Relaxed crystal structures

Rb2NaMnCl6 (I4/mmm), relaxed in r2SCAN+U+rVV10:
{"group": "I4/mmm", "cell": {"a": 7.061, "c": 10.402}, "sites": [["Rb", "4d", 0, 0.5, 0.25], ["Na", "2a", 0, 0, 0], ["Mn", "2b", 0, 0, 0.5], ["Cl", "4e", 0, 0, 0.2536], ["Cl", "8h", 0.2688, 0.2688, 0]]}

Mn7Cl12 (R-3m), relaxed in r2SCAN+U+rVV10:
{"group": "R-3m", "cell": {"a": 3.657, "c": 111.643}, "sites": [["Mn", "6c", 0, 0, 0.3427], ["Mn", "6c", 0, 0, 0.0618], ["Mn", "6c", 0, 0, 0.7809], ["Mn", "3b", 0, 0, 0.5], ["Cl", "6c", 0, 0, 0.022], ["Cl", "6c", 0, 0, 0.3825], ["Cl", "6c", 0, 0, 0.741], ["Cl", "6c", 0, 0, 0.1016], ["Cl", "6c", 0, 0, 0.4601], ["Cl", "6c", 0, 0, 0.8207]]}

MnCl (R-3m), relaxed in r2SCANh:
{"group": "R-3m", "cell": {"a": 3.499, "c": 25.175}, "sites": [["Mn", "6c", 0, 0, 0.1253], ["Cl", "6c", 0, 0, 0.4003]]}
